Relaxed point defects in Ir2Si3Se3 (R-3)

Each is one defect in a periodic cell, named by the atoms that it adds and removes. Nearby atoms may have rearranged, and its site needn't be the most stable one. Unless it was free, the lattice is the bulk crystal's, which may come from another functional.

Ir in place of one Si atom (Ir17Se24Si23, charge -1, atomic moments summing to 1.6 μB), loosely relaxed in r2SCAN+rVV10:
64
Lattice="-5.9307 10.2722 0 -11.8613 0 0 0 6.8481 9.8218" pbc="T T T"
Se -9.912 6.586 0.214
Se -8.935 0.761 1.04
Se -6.744 7.357 1.048
Se -2.133 2.161 1.052
Ir -11.795 3.423 1.308
Ir -5.929 3.429 1.348
Ir -14.842 8.482 1.294
Ir -8.953 8.635 1.33
Si -14.74 6.17 1.53
Si -11.008 9.68 1.544
Si -9.853 4.648 1.59
Si -5.033 8.466 2.349
Si -10.745 1.664 2.354
Si -7.931 10.412 2.362
Si -3.924 3.31 2.528
Si -6.827 5.221 2.538
Si -12.978 12.032 2.527
Si -12.721 4.023 3.349
Si -13.872 9.004 3.345
Si -8.973 7.515 3.372
Ir -2.91 5.088 3.593
Ir -8.859 5.203 3.622
Ir -11.938 10.26 3.591
Ir -5.919 10.267 3.551
Se -5.105 6.333 3.843
Se -9.731 11.53 3.819
Se -14.784 12.934 3.851
Se -11.065 4.9 4.891
Se -13.941 7.138 4.884
Se -10.558 8.51 4.887
Se -7.21 8.599 4.921
Se -3.834 9.969 4.912
Se -6.693 12.235 4.891
Se -2.979 4.175 5.963
Se -8.043 5.577 5.982
Se -12.669 10.774 5.97
Ir -8.907 11.87 6.116
Ir -11.859 6.851 6.248
Ir -5.846 6.851 6.214
Ir -14.871 12.024 6.203
Si -8.784 9.604 6.45
Si -5.057 13.101 6.442
Si -3.91 8.101 6.457
Si -4.793 5.082 7.28
Si -10.913 11.881 7.272
Si -13.854 13.805 7.262
Si -12.755 8.646 7.449
Si -7.043 15.441 7.445
Si -9.855 6.721 7.453
Si -6.795 7.465 8.253
Si -3.064 10.932 8.263
Ir -8.215 12.625 8.448
Ir -8.852 8.502 8.504
Ir -2.944 8.622 8.507
Ir -11.851 13.68 8.461
Ir -5.911 13.76 8.474
Se -15.633 14.945 8.743
Se -11.042 9.755 8.752
Se -8.851 16.351 8.773
Se -5.15 8.329 9.798
Se -8.085 10.627 9.798
Se -4.638 11.932 9.792
Se -13.163 12.019 9.814
Se -12.653 15.651 9.815

Ir in place of one Si atom (Ir17Se24Si23, charge -3), loosely relaxed in r2SCAN+rVV10:
64
Lattice="-5.9307 10.2722 0 -11.8613 0 0 0 6.8481 9.8218" pbc="T T T"
Se -4.596 5.084 0.012
Se -9.898 6.598 0.126
Se -8.142 3.763 0.209
Se -8.955 0.758 1.046
Se -6.791 7.327 1.028
Se -2.127 2.171 1.061
Ir -11.806 3.473 1.286
Ir -14.871 8.486 1.273
Ir -8.978 8.644 1.315
Ir -5.94 3.425 1.394
Si -11.028 9.676 1.541
Si -9.96 4.817 1.599
Si -14.718 6.19 1.553
Si -10.766 1.702 2.338
Si -5.081 8.456 2.31
Si -7.942 10.403 2.347
Si -3.925 3.31 2.57
Si -6.841 5.254 2.553
Si -13.024 12.049 2.576
Si -12.68 4.116 3.339
Si -13.888 9.003 3.329
Si -9.068 7.545 3.357
Ir -5.933 10.273 3.51
Ir -2.908 5.106 3.607
Ir -8.885 5.257 3.608
Ir -11.97 10.269 3.58
Se -5.108 6.344 3.844
Se -9.765 11.552 3.864
Se -14.851 12.966 3.878
Se -11.09 4.99 4.814
Se -10.594 8.524 4.834
Se -6.716 12.307 4.776
Se -13.939 7.152 4.898
Se -7.202 8.606 4.904
Se -3.839 9.949 4.877
Se -2.946 4.188 5.987
Se -8.059 5.589 5.973
Se -12.646 10.795 5.968
Ir -8.87 11.935 6.079
Ir -5.836 6.855 6.216
Ir -14.905 11.947 6.223
Ir -11.851 6.886 6.254
Si -3.904 8.108 6.462
Si -8.307 9.817 6.612
Si -5.332 12.311 6.737
Si -10.858 11.936 7.238
Si -13.916 13.781 7.239
Si -4.781 5.082 7.274
Si -9.83 6.804 7.429
Si -6.955 15.387 7.412
Si -12.718 8.668 7.46
Ir -6.982 11.171 8.022
Si -6.745 7.484 8.263
Si -3.053 10.908 8.275
Ir -11.883 13.694 8.429
Ir -8.763 8.565 8.537
Ir -2.921 8.617 8.518
Ir -5.914 13.668 8.508
Se -10.994 9.803 8.73
Se -15.726 14.974 8.712
Se -8.821 16.329 8.754
Se -5.129 8.33 9.821
Se -13.168 12.039 9.8
Se -12.681 15.657 9.794

Ir in place of one Si atom (Ir17Se24Si23, charge +2, atomic moments summing to 1 μB), loosely relaxed in r2SCAN+rVV10:
64
Lattice="-5.9307 10.2722 0 -11.8613 0 0 0 6.8481 9.8218" pbc="T T T"
Se -13.148 5.158 0.01
Se -9.777 6.573 0.028
Se -12.626 8.799 0.004
Se -8.901 0.743 1.042
Se -6.694 7.314 1.038
Se -2.187 2.221 1.072
Ir -8.902 8.609 1.241
Ir -11.778 3.398 1.308
Ir -5.945 3.439 1.348
Ir -14.814 8.469 1.28
Si -9.84 4.689 1.536
Si -10.966 9.696 1.54
Ir -7.276 10.416 1.543
Si -14.709 6.164 1.552
Si -10.61 1.717 2.392
Si -4.975 8.384 2.352
Si -12.973 12.008 2.519
Si -6.836 5.222 2.553
Si -4.108 3.366 2.731
Si -8.999 7.518 3.329
Si -13.836 8.975 3.335
Si -12.732 4.014 3.361
Ir -5.879 10.247 3.492
Ir -2.921 5.101 3.624
Ir -8.882 5.214 3.599
Ir -11.918 10.259 3.595
Se -5.114 6.345 3.858
Se -14.757 12.945 3.865
Se -9.918 11.696 3.952
Se -11.07 4.885 4.893
Se -13.93 7.14 4.901
Se -10.547 8.51 4.875
Se -7.209 8.64 4.898
Se -3.839 9.965 4.909
Se -6.731 12.198 4.887
Se -2.985 4.185 5.975
Se -8.051 5.584 5.96
Se -12.683 10.748 5.974
Ir -5.867 6.866 6.205
Ir -8.919 11.917 6.216
Ir -14.878 12.017 6.203
Ir -11.841 6.85 6.25
Si -3.916 8.104 6.448
Si -5.072 13.073 6.438
Si -8.776 9.618 6.464
Si -4.845 5.074 7.242
Si -10.971 11.88 7.277
Si -13.862 13.799 7.262
Si -7.017 15.441 7.434
Si -9.843 6.724 7.451
Si -12.74 8.638 7.458
Si -6.787 7.45 8.264
Si -3.063 10.924 8.255
Si -7.922 12.422 8.258
Ir -8.835 8.51 8.512
Ir -2.937 8.611 8.52
Ir -11.86 13.685 8.47
Ir -5.981 13.671 8.499
Se -2.941 6.068 8.699
Se -15.639 14.941 8.735
Se -11.035 9.751 8.758
Se -5.135 8.322 9.815
Se -8.026 10.569 9.801
Se -4.624 11.925 9.798

Ir in place of one Si atom (Ir17Se24Si23, charge -2, atomic moments summing to 2.4 μB), loosely relaxed in r2SCAN+rVV10:
64
Lattice="-5.9307 10.2722 0 -11.8613 0 0 0 6.8481 9.8218" pbc="T T T"
Se -12.664 8.82 0
Se -9.912 6.585 0.189
Se -8.937 0.766 1.04
Se -2.122 2.162 1.044
Se -6.749 7.342 1.044
Ir -11.788 3.424 1.309
Ir -14.845 8.488 1.302
Ir -8.954 8.626 1.322
Ir -5.928 3.424 1.357
Si -14.741 6.172 1.536
Si -11.006 9.676 1.546
Si -9.844 4.653 1.576
Si -5.044 8.462 2.344
Si -7.93 10.409 2.348
Si -10.744 1.667 2.359
Si -3.917 3.308 2.522
Si -6.829 5.215 2.539
Si -12.979 12.032 2.531
Si -12.717 4.015 3.355
Si -8.984 7.508 3.361
Si -13.881 9.005 3.358
Ir -5.919 10.265 3.546
Ir -2.907 5.082 3.595
Ir -8.863 5.2 3.619
Ir -11.945 10.255 3.59
Se -5.108 6.326 3.844
Se -9.734 11.52 3.77
Se -14.789 12.931 3.856
Se -11.066 4.893 4.897
Se -13.947 7.135 4.891
Se -10.565 8.501 4.878
Se -7.216 8.598 4.916
Se -3.836 9.968 4.916
Se -6.698 12.23 4.892
Se -8.049 5.583 5.977
Se -12.649 10.785 5.988
Ir -8.948 11.861 6.046
Se -8.916 14.429 5.966
Ir -5.846 6.852 6.214
Ir -14.87 12.026 6.211
Ir -11.859 6.849 6.253
Si -8.794 9.618 6.443
Si -3.909 8.1 6.458
Si -5.065 13.087 6.47
Si -4.8 5.078 7.28
Si -10.83 11.911 7.346
Si -13.858 13.812 7.266
Si -12.75 8.66 7.441
Si -9.851 6.729 7.454
Si -7.033 15.43 7.455
Si -6.793 7.472 8.254
Si -3.058 10.935 8.267
Ir -8.244 12.601 8.403
Ir -8.846 8.512 8.501
Ir -2.94 8.625 8.506
Ir -11.872 13.701 8.477
Ir -5.905 13.762 8.5
Se -15.623 14.963 8.746
Se -11.039 9.746 8.76
Se -8.85 16.348 8.769
Se -5.146 8.33 9.802
Se -8.057 10.638 9.799
Se -4.64 11.933 9.792
Se -13.163 12.025 9.819

Ir in place of one Si atom (Ir17Se24Si23, charge -4, atomic moments summing to 0.7 μB), loosely relaxed in r2SCAN+rVV10:
64
Lattice="-5.9307 10.2722 0 -11.8613 0 0 0 6.8481 9.8218" pbc="T T T"
Se -4.615 5.092 0
Se -9.869 6.596 0.094
Se -8.135 3.769 0.209
Se -6.792 7.336 1.027
Se -8.953 0.746 1.062
Se -2.131 2.168 1.061
Ir -11.802 3.468 1.284
Ir -14.861 8.482 1.29
Ir -8.983 8.647 1.312
Ir -5.942 3.421 1.397
Si -11.036 9.675 1.537
Si -9.925 4.802 1.569
Si -14.716 6.185 1.555
Si -10.763 1.697 2.34
Si -5.077 8.453 2.318
Si -7.948 10.401 2.352
Si -6.859 5.253 2.533
Si -3.932 3.3 2.573
Si -13.033 12.049 2.571
Si -12.684 4.108 3.336
Si -13.896 9.007 3.341
Si -9.086 7.545 3.35
Ir -5.936 10.272 3.511
Ir -2.915 5.098 3.605
Ir -8.893 5.257 3.601
Ir -11.977 10.272 3.578
Se -5.117 6.339 3.836
Se -9.759 11.541 3.878
Se -14.854 12.969 3.879
Se -11.099 4.987 4.807
Se -10.617 8.512 4.808
Se -6.708 12.308 4.783
Se -13.956 7.15 4.901
Se -7.218 8.608 4.909
Se -3.848 9.96 4.885
Se -2.954 4.177 5.986
Se -8.062 5.583 5.959
Se -12.642 10.797 5.97
Ir -8.851 11.915 6.095
Ir -11.867 6.878 6.244
Ir -5.843 6.852 6.207
Ir -14.897 11.965 6.224
Si -3.922 8.117 6.462
Si -8.213 9.813 6.698
Si -5.312 12.379 6.746
Si -13.912 13.794 7.247
Si -4.785 5.082 7.266
Si -10.837 11.921 7.251
Si -9.846 6.783 7.421
Si -6.963 15.397 7.425
Si -12.727 8.668 7.454
Ir -6.891 11.19 8
Si -6.767 7.497 8.243
Si -3.066 10.918 8.271
Ir -11.873 13.691 8.426
Ir -8.816 8.498 8.53
Ir -2.933 8.625 8.515
Ir -5.898 13.73 8.535
Se -11.002 9.786 8.729
Se -15.686 14.989 8.72
Se -8.831 16.34 8.75
Se -5.152 8.333 9.805
Se -13.165 12.039 9.803
Se -12.67 15.643 9.806

Ir in place of one Se atom (Ir17Se23Si24, charge +1, atomic moments summing to 1.8 μB), relaxed in r2SCAN+rVV10:
64
Lattice="-5.9307 10.2722 0 -11.8613 0 0 0 6.8481 9.8218" pbc="T T T"
Se -13.159 5.183 0.011
Se -9.775 6.521 0.023
Se -12.656 8.796 0.004
Ir -8.187 3.88 0.076
Se -6.74 7.357 1.042
Se -8.928 0.782 1.061
Se -2.137 2.162 1.055
Ir -11.813 3.426 1.316
Ir -5.983 3.424 1.28
Ir -14.851 8.488 1.297
Ir -8.944 8.603 1.301
Si -14.74 6.18 1.545
Si -10.997 9.67 1.547
Si -9.88 4.689 1.595
Si -10.753 1.671 2.373
Si -5.038 8.456 2.365
Si -7.946 10.398 2.366
Si -3.933 3.308 2.516
Si -6.891 5.24 2.474
Si -13.006 12.023 2.514
Si -12.734 4.018 3.368
Si -8.993 7.525 3.368
Si -13.876 9.012 3.355
Ir -2.926 5.087 3.602
Ir -8.884 5.222 3.637
Ir -11.935 10.271 3.598
Ir -5.934 10.264 3.558
Se -5.134 6.324 3.828
Se -9.737 11.541 3.83
Se -14.787 12.945 3.859
Se -11.073 4.892 4.916
Se -13.941 7.139 4.893
Se -10.561 8.526 4.9
Se -7.224 8.602 4.919
Se -3.839 9.981 4.916
Se -6.716 12.227 4.906
Se -2.99 4.178 5.962
Se -8.051 5.602 5.985
Se -12.668 10.782 5.966
Ir -5.847 6.856 6.204
Ir -8.901 11.909 6.185
Ir -14.867 12.037 6.207
Ir -11.852 6.858 6.263
Si -3.897 8.101 6.449
Si -8.775 9.614 6.468
Si -5.062 13.098 6.451
Si -4.803 5.085 7.267
Si -10.947 11.895 7.255
Si -13.877 13.826 7.278
Si -7.036 15.446 7.449
Si -9.835 6.747 7.456
Si -12.739 8.658 7.453
Si -6.768 7.451 8.262
Si -3.042 10.937 8.26
Si -7.886 12.345 8.264
Ir -8.809 8.537 8.525
Ir -2.924 8.63 8.512
Ir -11.852 13.683 8.468
Ir -5.98 13.685 8.504
Se -11.015 9.798 8.763
Se -15.661 14.967 8.755
Se -8.852 16.351 8.759
Se -5.114 8.298 9.802
Se -4.62 11.928 9.792

Ir in place of one Se atom (Ir17Se23Si24, charge +3), loosely relaxed in r2SCAN+rVV10:
64
Lattice="-5.9307 10.2722 0 -11.8613 0 0 0 6.8481 9.8218" pbc="T T T"
Se -5.083 1.489 0.032
Se -9.772 6.579 0.004
Se -13.071 5.212 0.127
Se -8.902 0.753 1.04
Ir -0.719 0.971 0.968
Se -6.733 7.355 1.04
Ir -11.868 3.385 1.252
Ir -14.839 8.488 1.284
Ir -8.92 8.651 1.283
Ir -5.944 3.449 1.364
Si -9.872 4.685 1.523
Si -11.003 9.674 1.53
Si -14.716 6.196 1.571
Si -5.021 8.442 2.339
Si -10.631 1.671 2.376
Si -6.862 5.268 2.526
Si -8.089 10.409 2.488
Si -12.99 12.012 2.522
Si -4.178 3.441 2.753
Si -12.781 3.963 3.349
Si -9.011 7.513 3.34
Si -13.85 8.992 3.328
Ir -5.935 10.287 3.496
Ir -2.948 5.093 3.625
Ir -8.908 5.206 3.582
Ir -11.931 10.261 3.585
Se -9.772 11.583 3.828
Se -5.13 6.376 3.853
Se -14.775 12.954 3.856
Se -11.097 4.879 4.862
Se -13.934 7.145 4.889
Se -10.565 8.515 4.875
Se -7.229 8.609 4.891
Se -3.867 9.974 4.903
Se -6.736 12.228 4.907
Se -8.052 5.589 5.948
Se -12.689 10.779 5.943
Se -3.004 4.191 5.981
Ir -11.847 6.84 6.23
Ir -5.856 6.872 6.22
Ir -8.922 11.923 6.201
Ir -14.892 12.022 6.198
Si -3.894 8.089 6.439
Si -5.073 13.102 6.443
Si -8.794 9.614 6.453
Si -10.987 11.929 7.227
Si -4.834 5.086 7.263
Si -13.874 13.808 7.269
Si -9.843 6.722 7.433
Si -12.744 8.626 7.424
Si -7.011 15.452 7.446
Si -3.128 10.881 8.211
Si -7.931 12.429 8.248
Si -6.768 7.474 8.273
Ir -8.835 8.51 8.506
Ir -2.94 8.596 8.49
Ir -11.862 13.689 8.477
Ir -5.988 13.678 8.504
Se -2.912 6.087 8.73
Se -11.058 9.717 8.71
Se -15.658 14.957 8.738
Se -8.041 10.567 9.8
Se -4.602 11.939 9.806
Se -12.647 15.656 9.821

Ir in place of one Se atom (Ir17Se23Si24, charge +2, atomic moments summing to 0.9 μB), loosely relaxed in r2SCAN+rVV10:
64
Lattice="-5.9307 10.2722 0 -11.8613 0 0 0 6.8481 9.8218" pbc="T T T"
Se -5.08 1.479 0.048
Se -13.161 5.151 0.036
Ir -0.775 1.043 0.85
Se -8.9 0.753 1.039
Se -6.759 7.349 1.044
Ir -11.787 3.442 1.279
Ir -14.845 8.481 1.283
Ir -8.986 8.579 1.306
Ir -5.94 3.443 1.374
Si -9.855 4.714 1.549
Si -14.748 6.175 1.538
Si -11.029 9.633 1.551
Si -10.636 1.714 2.349
Si -5.036 8.456 2.315
Si -8.084 10.387 2.364
Si -6.853 5.269 2.535
Si -12.99 12.01 2.533
Si -4.169 3.433 2.762
Si -12.757 3.997 3.328
Si -13.866 8.996 3.336
Si -9.025 7.501 3.36
Ir -5.946 10.312 3.437
Ir -2.941 5.101 3.617
Ir -8.885 5.207 3.61
Ir -11.941 10.254 3.595
Se -9.753 11.57 3.799
Se -5.123 6.387 3.852
Se -14.767 12.947 3.869
Se -11.087 4.885 4.884
Se -13.932 7.151 4.902
Se -10.563 8.518 4.897
Se -7.219 8.628 4.874
Se -3.886 9.979 4.9
Se -6.735 12.238 4.88
Se -3.001 4.196 5.976
Se -8.044 5.595 5.968
Se -12.692 10.772 5.957
Ir -5.844 6.878 6.228
Ir -8.916 11.923 6.188
Ir -14.893 12.017 6.207
Ir -11.845 6.846 6.256
Si -8.777 9.618 6.45
Si -5.079 13.089 6.447
Si -3.879 8.096 6.464
Si -10.984 11.927 7.213
Si -4.831 5.085 7.271
Si -13.877 13.805 7.263
Si -9.837 6.725 7.451
Si -12.721 8.612 7.488
Si -7.022 15.452 7.458
Si -7.943 12.425 8.247
Si -6.755 7.473 8.281
Si -3.061 10.909 8.27
Ir -8.815 8.515 8.508
Ir -2.917 8.593 8.54
Ir -11.874 13.679 8.461
Ir -6.002 13.674 8.504
Se -11.016 9.744 8.726
Se -15.669 14.952 8.742
Se -8.857 16.342 8.758
Se -8.02 10.569 9.802
Se -4.636 11.93 9.803
Se -9.778 13.391 9.807
Se -12.656 15.64 9.814

Ir in place of one Se atom (Ir17Se23Si24, charge -4, atomic moments summing to 0.7 μB), loosely relaxed in r2SCAN+rVV10:
64
Lattice="-5.9307 10.2722 0 -11.8613 0 0 0 6.8481 9.8218" pbc="T T T"
Se -5.085 1.474 0.02
Se -12.627 8.797 0.036
Se -13.13 5.17 0.051
Se -8.915 0.754 1.061
Ir -2.166 2.277 1.144
Se -6.742 7.367 1.059
Ir -11.646 3.481 1.263
Ir -14.841 8.476 1.315
Ir -8.939 8.643 1.323
Ir -5.933 3.429 1.376
Si -9.803 4.739 1.566
Si -14.72 6.163 1.575
Si -10.97 9.703 1.587
Si -10.773 1.678 2.319
Si -7.955 10.597 2.275
Si -5.039 8.479 2.353
Si -3.844 3.187 2.492
Si -6.818 5.221 2.565
Si -12.959 12.043 2.578
Si -1.254 3.591 3.023
Si -8.979 7.541 3.36
Si -13.879 8.989 3.374
Ir -5.924 10.272 3.531
Ir -2.97 5.057 3.601
Ir -8.853 5.236 3.628
Ir -11.954 10.254 3.631
Se -5.122 6.357 3.852
Se -9.794 11.528 3.928
Se -14.779 12.955 3.872
Se -11.112 4.876 4.897
Se -13.922 7.123 4.882
Se -10.566 8.507 4.924
Se -7.227 8.626 4.919
Se -3.838 9.982 4.891
Se -6.722 12.2 4.906
Se -3.003 4.18 5.962
Se -8.069 5.581 6.003
Se -12.69 10.77 6.003
Ir -5.87 6.852 6.204
Ir -8.921 11.909 6.24
Ir -14.88 12.044 6.23
Ir -11.845 6.853 6.302
Si -3.94 8.119 6.44
Si -5.064 13.173 6.411
Si -8.793 9.608 6.47
Si -4.807 5.105 7.287
Si -10.961 11.874 7.3
Si -13.865 13.809 7.294
Si -9.833 6.716 7.463
Si -12.769 8.618 7.543
Si -7.045 15.454 7.457
Si -6.752 7.459 8.286
Si -3.081 10.896 8.278
Si -7.917 12.428 8.263
Ir -8.816 8.5 8.513
Ir -2.996 8.628 8.462
Ir -11.854 13.698 8.475
Ir -5.996 13.694 8.507
Se -11.017 9.775 8.735
Se -2.921 6.119 8.765
Se -15.65 14.951 8.768
Se -7.985 10.587 9.787
Se -4.632 11.931 9.811
Se -9.723 13.43 9.808

Si in place of one Ir atom (Ir15Se24Si25, charge -1), loosely relaxed in r2SCAN+rVV10:
64
Lattice="-5.9307 10.2722 0 -11.8613 0 0 0 6.8481 9.8218" pbc="T T T"
Se -9.783 6.587 0.024
Se -12.642 8.825 0.016
Se -6.742 7.365 1.05
Se -8.924 0.768 1.065
Se -2.109 2.2 1.054
Ir -11.763 3.471 1.284
Ir -14.845 8.501 1.296
Ir -8.933 8.624 1.305
Ir -5.912 3.436 1.367
Si -9.831 4.706 1.541
Si -14.725 6.195 1.545
Si -10.976 9.697 1.556
Si -7.941 10.422 2.335
Si -10.741 1.706 2.371
Si -5.033 8.489 2.351
Si -3.893 3.301 2.546
Si -12.969 12.041 2.547
Si -6.806 5.232 2.552
Si -12.682 4.074 3.329
Si -8.994 7.506 3.328
Si -13.871 9.03 3.354
Ir -5.926 10.292 3.534
Ir -2.889 5.107 3.596
Ir -8.856 5.213 3.601
Ir -11.928 10.274 3.594
Se -5.102 6.355 3.847
Se -9.702 11.515 3.755
Se -14.8 12.941 3.848
Se -6.675 12.314 4.808
Se -11.056 4.916 4.898
Se -13.932 7.17 4.891
Se -10.568 8.496 4.866
Se -7.228 8.609 4.916
Se -3.843 9.989 4.91
Se -2.944 4.281 6.005
Se -8.041 5.593 5.967
Se -12.683 10.775 5.998
Ir -5.841 6.871 6.217
Ir -14.887 12.049 6.211
Ir -11.845 6.859 6.262
Si -8.996 11.783 6.331
Si -8.836 9.444 6.428
Si -5.089 13.108 6.426
Si -3.904 8.12 6.461
Si -4.772 5.115 7.267
Si -11.046 11.892 7.312
Si -13.862 13.83 7.258
Si -1.128 5.2 7.44
Si -9.851 6.706 7.466
Si -12.743 8.623 7.495
Si -6.768 7.45 8.273
Si -3.066 10.95 8.259
Si -7.974 12.46 8.34
Ir -8.827 8.472 8.524
Ir -2.944 8.646 8.515
Ir -11.871 13.73 8.464
Ir -6.012 13.697 8.497
Se -11.063 9.652 8.802
Se -15.664 14.945 8.75
Se -8.852 16.375 8.777
Se -5.131 8.33 9.82
Se -7.99 10.572 9.795
Se -4.631 11.945 9.805
Se -13.158 12.049 9.818

Se in place of one Ir atom (Ir15Se25Si24, charge +1), loosely relaxed in r2SCAN+rVV10:
64
Lattice="-5.9307 10.2722 0 -11.8613 0 0 0 6.8481 9.8218" pbc="T T T"
Se -8.008 3.691 0.016
Se -13.168 5.209 0.013
Se -9.782 6.577 0.025
Se -2.096 2.21 1.025
Se -6.726 7.372 1.046
Se -8.917 0.764 1.071
Ir -5.91 3.449 1.349
Ir -11.772 3.481 1.285
Ir -14.841 8.502 1.284
Ir -8.92 8.624 1.276
Si -14.737 6.206 1.55
Si -10.958 9.714 1.529
Si -9.849 4.701 1.585
Si -5.021 8.497 2.348
Si -7.93 10.437 2.311
Si -10.739 1.717 2.367
Si -7.023 1.776 2.538
Si -3.889 3.308 2.529
Si -6.793 5.24 2.557
Si -12.697 4.068 3.339
Si -8.952 7.524 3.319
Si -13.861 9.03 3.339
Ir -5.913 10.302 3.517
Ir -2.894 5.12 3.589
Ir -8.85 5.231 3.611
Ir -11.912 10.274 3.567
Se -9.696 11.512 3.665
Se -8.842 2.686 3.842
Se -5.1 6.368 3.847
Se -6.644 12.323 4.792
Se -11.048 4.931 4.897
Se -13.931 7.178 4.87
Se -10.557 8.514 4.868
Se -7.203 8.643 4.915
Se -3.838 10.002 4.9
Se -2.947 4.322 5.992
Se -8.043 5.606 5.978
Se -12.686 10.765 5.954
Ir -11.843 6.872 6.248
Ir -5.852 6.883 6.215
Ir -14.87 12.056 6.196
Si -3.915 8.134 6.448
Si -8.845 9.295 6.425
Si -5.078 13.111 6.393
Se -9.055 11.672 6.55
Si -4.764 5.128 7.254
Si -13.864 13.835 7.257
Si -1.132 5.202 7.415
Si -12.778 8.624 7.446
Si -9.867 6.681 7.473
Si -11.205 11.771 7.451
Si -3.081 10.955 8.243
Si -6.768 7.433 8.282
Ir -8.845 8.462 8.535
Ir -2.944 8.652 8.5
Si -7.94 12.485 8.526
Ir -11.859 13.717 8.465
Ir -5.999 13.696 8.479
Se -15.671 14.934 8.749
Se -11.07 9.687 8.796
Se -8.842 16.387 8.771
Se -5.127 8.339 9.813
Se -4.63 11.947 9.791
Se -12.638 15.667 9.816

Se in place of one Ir atom (Ir15Se25Si24, charge +3), relaxed in r2SCAN+rVV10:
64
Lattice="-5.9307 10.2722 0 -11.8613 0 0 0 6.8481 9.8218" pbc="T T T"
Se -5.142 1.461 0.006
Se -8.027 3.723 0
Se -4.622 5.091 -0.001
Se -13.141 5.18 0.024
Se -9.784 6.567 0.021
Se -12.669 8.786 0.016
Se -8.879 0.75 1.055
Se -2.149 2.21 1.063
Se -6.783 7.316 1.058
Ir -11.792 3.452 1.321
Ir -14.838 8.48 1.317
Ir -8.975 8.604 1.315
Ir -5.929 3.427 1.358
Si -9.85 4.73 1.561
Si -14.696 6.162 1.566
Si -11.043 9.648 1.561
Si -10.528 1.866 2.305
Si -4.986 8.181 2.293
Si -8.22 10.491 2.284
Si -3.94 3.341 2.557
Si -6.853 5.195 2.553
Si -12.934 12.02 2.556
Se -5.95 10.266 3.14
Si -12.717 4.048 3.4
Si -9.016 7.507 3.392
Si -13.868 8.994 3.4
Ir -2.913 5.097 3.628
Ir -8.885 5.201 3.628
Ir -11.926 10.254 3.627
Se -5.124 6.327 3.874
Se -9.742 11.548 3.874
Se -14.77 12.932 3.884
Se -11.054 4.912 4.921
Se -13.935 7.117 4.914
Se -10.589 8.513 4.916
Se -7.303 8.528 4.995
Se -3.745 9.937 4.992
Se -6.744 12.341 4.988
Se -3.004 4.184 5.99
Se -8.064 5.587 5.998
Se -12.672 10.783 5.993
Ir -5.862 6.874 6.222
Ir -8.911 11.916 6.223
Ir -14.882 12.026 6.225
Ir -11.86 6.847 6.281
Si -3.874 8.098 6.468
Si -8.844 9.586 6.468
Si -5.074 13.123 6.476
Si -4.83 5.094 7.296
Si -10.967 11.901 7.283
Si -13.868 13.814 7.288
Si -9.862 6.725 7.482
Si -12.756 8.645 7.479
Si -7.044 15.445 7.475
Si -6.795 7.45 8.29
Si -3.061 10.931 8.281
Si -7.943 12.43 8.284
Ir -8.852 8.514 8.542
Ir -2.947 8.624 8.541
Ir -11.867 13.69 8.488
Ir -5.997 13.678 8.541
Se -11.047 9.78 8.764
Se -15.657 14.948 8.763
Se -8.873 16.354 8.771

Se in place of one Ir atom (Ir15Se25Si24, charge -1, atomic moments summing to 1.2 μB), loosely relaxed in r2SCAN+rVV10:
64
Lattice="-5.9307 10.2722 0 -11.8613 0 0 0 6.8481 9.8218" pbc="T T T"
Se -5.151 1.47 0.014
Se -8.014 3.729 0.01
Se -4.624 5.079 0.008
Se -13.17 5.187 0.019
Se -9.774 6.554 0.02
Se -12.649 8.805 0.013
Se -8.833 0.796 1.118
Se -2.209 2.228 1.119
Se -6.759 7.253 1.121
Ir -11.779 3.507 1.346
Ir -14.797 8.45 1.349
Ir -9.007 8.591 1.348
Ir -5.926 3.428 1.375
Si -9.845 4.729 1.591
Si -14.704 6.162 1.594
Si -11.033 9.653 1.592
Se -5.927 10.277 1.579
Si -10.619 1.815 2.407
Si -4.976 8.292 2.428
Si -8.117 10.443 2.402
Si -3.94 3.324 2.581
Si -6.832 5.197 2.583
Si -12.941 12.036 2.583
Si -12.716 4.016 3.424
Si -8.974 7.527 3.424
Si -13.892 9.012 3.423
Ir -8.872 5.214 3.648
Ir -11.94 10.258 3.649
Ir -2.909 5.079 3.652
Se -5.135 6.212 3.942
Se -9.818 11.6 3.93
Se -14.679 12.977 3.939
Se -7.222 8.654 4.842
Se -3.903 9.953 4.832
Se -6.677 12.207 4.827
Se -11.062 4.903 4.942
Se -13.948 7.136 4.94
Se -10.571 8.511 4.938
Se -8.07 5.609 6.021
Se -12.693 10.758 6.013
Se -8.909 14.45 6.013
Ir -5.862 6.87 6.241
Ir -8.916 11.91 6.236
Ir -14.887 12.026 6.233
Ir -11.859 6.849 6.311
Si -3.918 8.157 6.449
Si -5.11 13.071 6.447
Si -8.769 9.583 6.452
Si -4.811 5.107 7.304
Si -10.964 11.884 7.293
Si -13.884 13.813 7.295
Si -9.853 6.73 7.506
Si -12.762 8.65 7.501
Si -7.041 15.443 7.497
Si -6.787 7.478 8.276
Si -3.088 10.93 8.27
Si -7.926 12.413 8.274
Ir -8.834 8.521 8.544
Ir -2.961 8.638 8.538
Ir -11.865 13.691 8.481
Ir -5.998 13.663 8.535
Se -11.044 9.775 8.796
Se -15.66 14.95 8.792
Se -8.863 16.363 8.801
